Relaxed crystal structures

SnSi3 (P63/mmc), relaxed in r2SCAN:
{"group": "P6_3/mmc", "cell": {"a": 4.032, "c": 26.703}, "sites": [["Sn", "4f", "1/3", "2/3", 0.0805], ["Si", "4e", 0, 0, 0.0435], ["Si", "4e", 0, 0, 0.2053], ["Si", "4f", "1/3", "2/3", 0.1783]]}

SnSi3 (R-3m), relaxed in r2SCAN:
{"group": "R-3m", "cell": {"a": 4.048, "c": 39.758}, "sites": [["Sn", "6c", 0, 0, 0.0354], ["Si", "6c", 0, 0, 0.2736], ["Si", "6c", 0, 0, 0.2145], ["Si", "6c", 0, 0, 0.4703]]}

SnSi3 (Cmmm), relaxed in r2SCAN:
{"group": "Cmmm", "cell": {"a": 3.908, "b": 238.49, "c": 3.904}, "sites": [["Sn", "4i", 0, 0.006, 0], ["Sn", "4j", 0, 0.4899, 0.5], ["Sn", "4j", 0, 0.478, 0.5], ["Sn", "4i", 0, 0.0261, 0], ["Sn", "4i", 0, 0.0381, 0], ["Sn", "4j", 0, 0.4579, 0.5], ["Sn", "4j", 0, 0.4459, 0.5], ["Sn", "4i", 0, 0.0583, 0], ["Sn", "4i", 0, 0.0704, 0], ["Sn", "4j", 0, 0.4241, 0.5], ["Si", "4j", 0, 0.0835, 0.5], ["Si", "4i", 0, 0.0891, 0], ["Si", "4i", 0, 0.4053, 0], ["Si", "4j", 0, 0.3996, 0.5], ["Si", "4j", 0, 0.106, 0.5], ["Si", "4i", 0, 0.1117, 0], ["Si", "4i", 0, 0.3827, 0], ["Si", "4j", 0, 0.377, 0.5], ["Si", "4j", 0, 0.1286, 0.5], ["Si", "4i", 0, 0.1343, 0], ["Si", "4i", 0, 0.3601, 0], ["Si", "4j", 0, 0.3545, 0.5], ["Si", "4j", 0, 0.1512, 0.5], ["Si", "4i", 0, 0.1568, 0], ["Si", "4i", 0, 0.3375, 0], ["Si", "4j", 0, 0.3319, 0.5], ["Si", "4j", 0, 0.1738, 0.5], ["Si", "4i", 0, 0.1794, 0], ["Si", "4i", 0, 0.3149, 0], ["Si", "4j", 0, 0.3093, 0.5], ["Si", "4j", 0, 0.1964, 0.5], ["Si", "4i", 0, 0.202, 0], ["Si", "4i", 0, 0.2924, 0], ["Si", "4j", 0, 0.2867, 0.5], ["Si", "4j", 0, 0.2189, 0.5], ["Si", "4i", 0, 0.2246, 0], ["Si", "4i", 0, 0.2698, 0], ["Si", "4j", 0, 0.2641, 0.5], ["Si", "4j", 0, 0.2415, 0.5], ["Si", "4i", 0, 0.2472, 0]]}

SnSi3 (P-3), relaxed in r2SCAN:
{"group": "P-3", "cell": {"a": 7.714, "c": 36.535}, "sites": [["Si", "2d", "1/3", "2/3", 0.0112], ["Si", "6g", 0.8354, 0.6659, 0.0105], ["Si", "2d", "1/3", "2/3", 0.0758], ["Si", "6g", 0.8364, 0.6656, 0.0751], ["Si", "2c", 0, 0, 0.0957], ["Si", "6g", 0.4957, 0.0005, 0.097], ["Si", "2c", 0, 0, 0.16], ["Si", "6g", 0.4907, 0.0004, 0.1616], ["Si", "2d", "2/3", "1/3", 0.1833], ["Si", "6g", 0.1779, 0.3308, 0.1824], ["Si", "2d", "2/3", "1/3", 0.2482], ["Si", "6g", 0.1899, 0.3179, 0.2467], ["Sn", "2d", "1/3", "2/3", 0.2749], ["Si", "6g", 0.7943, 0.6665, 0.2696], ["Si", "6g", 0.6829, 0.6652, 0.3317], ["Sn", "6g", 0.0094, 0.6682, 0.3544], ["Sn", "6g", 0.0142, 0.6712, 0.4326], ["Sn", "2c", 0, 0, 0.461], ["Sn", "2d", "1/3", "2/3", 0.4665], ["Sn", "2d", "2/3", "1/3", 0.4564]]}

SnSi3 (Cm), relaxed in r2SCAN:
{"group": "Cm", "cell": {"a": 6.647, "b": 11.605, "c": 46.186, "beta": 87.38}, "sites": [["Si", "2a", 0, 0, 0], ["Si", "4b", 0.0115, 0.3287, -0.0009], ["Si", "2a", 0.3383, 0, 0.0138], ["Si", "4b", 0.3351, 0.3328, 0.0174], ["Si", "2a", 0.3211, 0, 0.0659], ["Si", "4b", 0.3187, 0.3335, 0.0682], ["Si", "2a", 0.6459, 0, 0.0845], ["Si", "4b", 0.6494, 0.3346, 0.0843], ["Si", "2a", 0.6305, 0, 0.1356], ["Si", "4b", 0.6326, 0.3341, 0.1354], ["Si", "2a", 0.96, 0, 0.1525], ["Si", "4b", 0.9609, 0.3328, 0.1525], ["Si", "2a", 0.9441, 0, 0.2036], ["Si", "4b", 0.9445, 0.3331, 0.2036], ["Si", "2a", 0.2732, 0, 0.2205], ["Si", "4b", 0.273, 0.3333, 0.2206], ["Si", "2a", 0.2569, 0, 0.2716], ["Si", "4b", 0.2568, 0.3333, 0.2717], ["Si", "2a", 0.5855, 0, 0.2887], ["Si", "4b", 0.5856, 0.3334, 0.2887], ["Si", "2a", 0.5694, 0, 0.3398], ["Si", "4b", 0.5694, 0.3334, 0.3398], ["Si", "2a", 0.8979, 0, 0.3568], ["Si", "4b", 0.8981, 0.3333, 0.3568], ["Si", "2a", 0.8816, 0, 0.4079], ["Si", "4b", 0.8819, 0.3334, 0.4078], ["Si", "2a", 0.2106, 0, 0.4249], ["Si", "4b", 0.2106, 0.3331, 0.4249], ["Si", "2a", 0.1944, 0, 0.476], ["Si", "4b", 0.1943, 0.3329, 0.476], ["Si", "2a", 0.524, 0, 0.4927], ["Si", "4b", 0.5226, 0.3338, 0.4931], ["Si", "2a", 0.5082, 0, 0.5437], ["Si", "4b", 0.5059, 0.3341, 0.5443], ["Si", "2a", 0.8329, 0, 0.562], ["Si", "4b", 0.8366, 0.3341, 0.5605], ["Si", "2a", 0.8156, 0, 0.6137], ["Si", "4b", 0.8213, 0.3335, 0.6115], ["Si", "2a", 0.1486, 0, 0.6284], ["Si", "4b", 0.1475, 0.3292, 0.6295], ["Sn", "2a", 0.1241, 0, 0.6859], ["Sn", "2a", 0.5474, 0, 0.7031], ["Sn", "4b", 0.1238, 0.2642, 0.6853], ["Sn", "2a", 0.8847, 0, 0.7463], ["Sn", "2a", 0.3208, 0, 0.7584], ["Sn", "4b", 0.2623, 0.253, 0.753], ["Sn", "2a", 0.9395, 0, 0.8144], ["Sn", "2a", 0.4963, 0, 0.8147], ["Sn", "4b", 0.0623, 0.245, 0.814], ["Sn", "2a", 0.821, 0, 0.8822], ["Sn", "2a", 0.2695, 0, 0.8699], ["Sn", "4b", 0.2001, 0.2529, 0.8765], ["Sn", "2a", 1.0109, 0, 0.9426], ["Sn", "2a", 0.4467, 0, 0.9263], ["Sn", "4b", 0.0423, 0.2652, 0.9431]]}

SnSi3 (P2/m), relaxed in r2SCAN:
{"group": "P2/m", "cell": {"a": 6.653, "b": 3.948, "c": 72.024, "beta": 89.78}, "sites": [["Si", "2m", 0.1678, 0, 0.0053], ["Si", "2n", 0.6677, 0.5, 0.0053], ["Si", "2m", 0.1668, 0, 0.0381], ["Si", "2n", 0.6667, 0.5, 0.0381], ["Si", "2m", 0.5022, 0, 0.0488], ["Si", "2n", 0.0023, 0.5, 0.0488], ["Si", "2m", 0.5012, 0, 0.0815], ["Si", "2n", 0.0013, 0.5, 0.0815], ["Si", "2m", 0.8368, 0, 0.0922], ["Si", "2n", 0.3367, 0.5, 0.0922], ["Si", "2m", 0.8358, 0, 0.1249], ["Si", "2n", 0.3357, 0.5, 0.125], ["Si", "2m", 0.1711, 0, 0.1356], ["Si", "2n", 0.6715, 0.5, 0.1356], ["Si", "2m", 0.17, 0, 0.1684], ["Si", "2n", 0.6705, 0.5, 0.1683], ["Si", "2m", 0.506, 0, 0.1789], ["Si", "2n", 0.0057, 0.5, 0.1791], ["Si", "2m", 0.505, 0, 0.2116], ["Si", "2n", 0.0047, 0.5, 0.2119], ["Si", "2m", 0.8394, 0, 0.2225], ["Si", "2n", 0.3414, 0.5, 0.2223], ["Si", "2m", 0.8378, 0, 0.2553], ["Si", "2n", 0.3407, 0.5, 0.255], ["Si", "2m", 0.1749, 0, 0.2654], ["Si", "2n", 0.6747, 0.5, 0.2663], ["Si", "2m", 0.1728, 0, 0.2979], ["Si", "2n", 0.6715, 0.5, 0.2993], ["Si", "2m", 0.5057, 0, 0.3094], ["Si", "2n", 0.0095, 0.5, 0.3088], ["Sn", "2m", 0.4059, 0, 0.3445], ["Sn", "2n", 0.1073, 0.5, 0.3441], ["Sn", "2m", 0.61, 0, 0.3786], ["Sn", "2n", 0.9029, 0.5, 0.3783], ["Sn", "2m", 0.4025, 0, 0.4129], ["Sn", "2n", 0.1055, 0.5, 0.4128], ["Sn", "2m", 0.6038, 0, 0.4477], ["Sn", "2n", 0.9018, 0.5, 0.4475], ["Sn", "2m", 0.4002, 0, 0.4825], ["Sn", "2n", 0.1004, 0.5, 0.4825]]}

SnSi3 (C2), relaxed in r2SCAN:
{"group": "C2", "cell": {"a": 11.544, "b": 6.641, "c": 50.176, "beta": 88.22}, "sites": [["Si", "4c", 0.9968, 0.3334, 0.0237], ["Si", "4c", 0.3302, 0.3334, 0.0237], ["Si", "4c", 0.6634, 0.3333, 0.0237], ["Si", "4c", 0.9946, 0.6671, 0.0395], ["Si", "4c", 0.328, 0.6672, 0.0395], ["Si", "4c", 0.6614, 0.6669, 0.0394], ["Si", "4c", 0.9883, 0.6671, 0.0865], ["Si", "4c", 0.3216, 0.6672, 0.0864], ["Si", "4c", 0.655, 0.6669, 0.0864], ["Si", "4c", 0.9862, 0.0011, 0.1021], ["Si", "4c", 0.3194, 0.0009, 0.1022], ["Si", "4c", 0.6529, 0.0003, 0.1021], ["Si", "4c", 0.98, 0.0013, 0.1491], ["Si", "4c", 0.313, 0.0011, 0.1493], ["Si", "4c", 0.6465, 0, 0.149], ["Si", "4c", 0.9776, 0.335, 0.165], ["Si", "4c", 0.3114, 0.3354, 0.1649], ["Si", "4c", 0.6441, 0.333, 0.1647], ["Si", "4c", 0.971, 0.3356, 0.212], ["Si", "4c", 0.305, 0.3362, 0.2119], ["Si", "4c", 0.6375, 0.3322, 0.2117], ["Si", "4c", 0.9684, 0.6691, 0.2281], ["Si", "4c", 0.3023, 0.6703, 0.2279], ["Si", "4c", 0.6365, 0.6659, 0.2267], ["Si", "4c", 0.9628, 0.6696, 0.2754], ["Si", "4c", 0.2979, 0.6682, 0.2752], ["Si", "4c", 0.6306, 0.6646, 0.2733], ["Si", "4c", 0.9635, 0.0044, 0.291], ["Si", "4c", 0.2938, 0.0038, 0.2911], ["Si", "4c", 0.6284, -0.0045, 0.2889], ["Sn", "4c", 0.1009, 0.4028, 0.3387], ["Sn", "4c", 0.2608, 0.0725, 0.3435], ["Sn", "4c", 0.9203, 0.1004, 0.3421], ["Sn", "4c", 0.15, 0.7368, 0.3712], ["Sn", "4c", 0.9051, 0.7395, 0.386], ["Sn", "4c", 0.7827, 0.0654, 0.4123], ["Sn", "4c", 0.8963, 0.427, 0.4275], ["Sn", "4c", 0.1181, 0.4224, 0.4512], ["Sn", "4c", 0.2389, 0.0739, 0.4687], ["Sn", "4c", 0.1181, 0.7321, 0.4906]]}

SnSi3 (C2), relaxed in r2SCAN:
{"group": "C2", "cell": {"a": 11.5, "b": 6.645, "c": 51.85, "beta": 88.55}, "sites": [["Si", "4c", 0.9974, 0.6694, 0.0229], ["Si", "4c", 0.3308, 0.6698, 0.0229], ["Si", "4c", 0.6639, 0.6697, 0.0229], ["Si", "4c", 0.9957, 0.3362, 0.0383], ["Si", "4c", 0.3289, 0.3365, 0.0381], ["Si", "4c", 0.6623, 0.3365, 0.0382], ["Si", "4c", 0.9905, 0.336, 0.0838], ["Si", "4c", 0.3236, 0.3366, 0.0835], ["Si", "4c", 0.6571, 0.3366, 0.0837], ["Si", "4c", 0.9882, 0.002, 0.099], ["Si", "4c", 0.3222, 0.004, 0.0988], ["Si", "4c", 0.6555, 0.0033, 0.0989], ["Si", "4c", 0.9827, 0.0012, 0.1445], ["Si", "4c", 0.3171, 0.0047, 0.1442], ["Si", "4c", 0.6505, 0.0033, 0.1444], ["Si", "4c", 0.9825, 0.6677, 0.1601], ["Si", "4c", 0.3153, 0.6728, 0.1595], ["Si", "4c", 0.6473, 0.6688, 0.1593], ["Si", "4c", 0.9773, 0.6667, 0.2059], ["Si", "4c", 0.3099, 0.6754, 0.205], ["Si", "4c", 0.6411, 0.6682, 0.2046], ["Si", "4c", 0.9757, 0.3314, 0.2218], ["Si", "4c", 0.3061, 0.3396, 0.218], ["Si", "4c", 0.6415, 0.3391, 0.2211], ["Si", "4c", 0.9704, 0.327, 0.2682], ["Si", "4c", 0.3027, 0.3355, 0.2625], ["Si", "4c", 0.6345, 0.337, 0.267], ["Si", "4c", 0.9601, -0.0178, 0.2829], ["Si", "4c", 0.3032, 0.0106, 0.2799], ["Si", "4c", 0.64, 0.0025, 0.2813], ["Sn", "4c", 0.8792, 0.7067, 0.3201], ["Sn", "4c", 0.1041, 0.5669, 0.3317], ["Sn", "4c", 0.222, 0.2766, 0.361], ["Sn", "4c", 0.1338, 0.8853, 0.3697], ["Sn", "4c", 0.9025, 0.9082, 0.394], ["Sn", "4c", 0.7774, 0.2546, 0.4114], ["Sn", "4c", 0.8904, 0.6003, 0.4321], ["Sn", "4c", 0.1217, 0.5994, 0.4508], ["Sn", "4c", 0.2349, 0.2532, 0.4711], ["Sn", "4c", 0.1168, 0.9031, 0.49]]}

SnSi3 (P1), relaxed in r2SCAN:
{"group": "P1", "cell": {"a": 6.642, "b": 6.663, "c": 50.132, "alpha": 90.82, "beta": 91.26, "gamma": 60.07}, "sites": [["Sn", "1a", 0.3019, 0.3147, 0.3387], ["Sn", "1a", 0.8118, 0.6359, 0.3436], ["Sn", "1a", 0.1806, 0.9545, 0.3421], ["Sn", "1a", 0.5876, 0.4222, 0.3712], ["Sn", "1a", 0.8349, 0.937, 0.386], ["Sn", "1a", 0.2836, 0.7002, 0.4123], ["Sn", "1a", 0.5313, 0.9325, 0.4275], ["Sn", "1a", 0.3054, 0.3832, 0.4513], ["Sn", "1a", 0.8361, 0.63, 0.4687], ["Sn", "1a", 0.6154, 0.3954, 0.4908], ["Sn", "1a", 0.486, 0.0239, 0.661], ["Sn", "1a", 0.328, 0.6929, 0.6565], ["Sn", "1a", 0.0024, 0.3964, 0.6577], ["Sn", "1a", 0.8794, 0.8985, 0.6291], ["Sn", "1a", 0.649, 0.3873, 0.6148], ["Sn", "1a", 0.8477, 0.6229, 0.5872], ["Sn", "1a", 0.3263, 0.3906, 0.573], ["Sn", "1a", 0.5406, 0.9425, 0.5485], ["Sn", "1a", 0.3145, 0.6926, 0.5316], ["Sn", "1a", 0.8522, 0.9285, 0.5093], ["Si", "1a", 0.3325, 0.0101, 0.0235], ["Si", "1a", 0.6658, 0.3433, 0.0235], ["Si", "1a", -0.0008, 0.6769, 0.0235], ["Si", "1a", 0.6686, 0.0106, 0.0393], ["Si", "1a", 0.0017, 0.3441, 0.0392], ["Si", "1a", 0.3353, 0.6773, 0.0393], ["Si", "1a", 0.6757, 0.0122, 0.0863], ["Si", "1a", 0.0086, 0.3457, 0.0862], ["Si", "1a", 0.3424, 0.6789, 0.0863], ["Si", "1a", 0.0118, 0.013, 0.102], ["Si", "1a", 0.3444, 0.3462, 0.102], ["Si", "1a", 0.6785, 0.6794, 0.1021], ["Si", "1a", 0.0189, 0.0148, 0.1491], ["Si", "1a", 0.3511, 0.3478, 0.149], ["Si", "1a", 0.6857, 0.6808, 0.1492], ["Si", "1a", 0.3553, 0.0149, 0.1649], ["Si", "1a", 0.6867, 0.3479, 0.1647], ["Si", "1a", 0.0219, 0.6824, 0.1648], ["Si", "1a", 0.3631, 0.016, 0.212], ["Si", "1a", 0.6931, 0.3488, 0.2116], ["Si", "1a", 0.0296, 0.684, 0.2119], ["Si", "1a", 0.6994, 0.0157, 0.2281], ["Si", "1a", 0.028, 0.3514, 0.2266], ["Si", "1a", 0.3666, 0.6834, 0.2279], ["Si", "1a", 0.706, 0.0191, 0.2754], ["Si", "1a", 0.0332, 0.3539, 0.2732], ["Si", "1a", 0.3695, 0.6893, 0.2752], ["Si", "1a", 0.0404, 0.0253, 0.291], ["Si", "1a", 0.3665, 0.3544, 0.2889], ["Si", "1a", 0.7095, 0.6858, 0.2911], ["Si", "1a", 0.3254, 1.0085, 0.9765], ["Si", "1a", 0.6589, 0.3416, 0.9765], ["Si", "1a", 0.9921, 0.6753, 0.9765], ["Si", "1a", 0.9895, 1.0078, 0.9607], ["Si", "1a", 0.3227, 0.3413, 0.9608], ["Si", "1a", 0.6561, 0.6744, 0.9608], ["Si", "1a", 0.9825, 1.0062, 0.9137], ["Si", "1a", 0.3157, 0.3397, 0.9138], ["Si", "1a", 0.6491, 0.6728, 0.9138], ["Si", "1a", 0.6459, 1.0056, 0.8981], ["Si", "1a", 0.9799, 0.3393, 0.898], ["Si", "1a", 0.3134, 0.672, 0.898], ["Si", "1a", 0.6385, 1.004, 0.8511], ["Si", "1a", 0.973, 0.3379, 0.851], ["Si", "1a", 0.3067, 0.6701, 0.8509], ["Si", "1a", 0.3024, 1.0035, 0.8351], ["Si", "1a", 0.6384, 0.335, 0.8353], ["Si", "1a", 0.9694, 0.6717, 0.8353], ["Si", "1a", 0.2948, 1.0021, 0.788], ["Si", "1a", 0.6324, 0.3323, 0.7883], ["Si", "1a", 0.9618, 0.6714, 0.7883], ["Si", "1a", 0.9608, 1.0007, 0.7713], ["Si", "1a", 0.2932, 0.3371, 0.7733], ["Si", "1a", 0.627, 0.6662, 0.773], ["Si", "1a", 0.9558, 0.9976, 0.7235], ["Si", "1a", 0.2866, 0.332, 0.7265], ["Si", "1a", 0.6228, 0.6619, 0.7262], ["Si", "1a", 0.6121, 0.9974, 0.7108], ["Si", "1a", 0.9535, 0.3353, 0.7092], ["Si", "1a", 0.2921, 0.6569, 0.7093]]}

SnSi3 (P21/c), relaxed in r2SCAN:
{"group": "P2_1/c", "cell": {"a": 32.466, "b": 5.5, "c": 8.677, "beta": 94.51}, "sites": [["Sn", "4e", 0.0082, 0.0348, 0.3321], ["Sn", "4e", 0.0961, 0.0087, 0.3398], ["Sn", "4e", 0.1281, 0.6913, 0.578], ["Sn", "4e", 0.1625, 0.1584, 0.8973], ["Si", "4e", 0.1958, 0.6258, 0.206], ["Si", "4e", 0.2248, 0.1122, 0.5241], ["Si", "4e", 0.2484, 0.6262, 0.8256], ["Si", "4e", 0.2755, 0.1205, 0.1333], ["Si", "4e", 0.3016, 0.6227, 0.4384], ["Si", "4e", 0.3284, 0.1271, 0.7479], ["Si", "4e", 0.3543, 0.6241, 0.0552], ["Si", "4e", 0.3813, 0.1239, 0.364], ["Si", "4e", 0.4073, 0.6254, 0.6715], ["Si", "4e", 0.434, 0.1245, 0.9801], ["Si", "4e", 0.4603, 0.6243, 0.2877], ["Si", "4e", 0.4869, 0.1248, 0.5962]]}
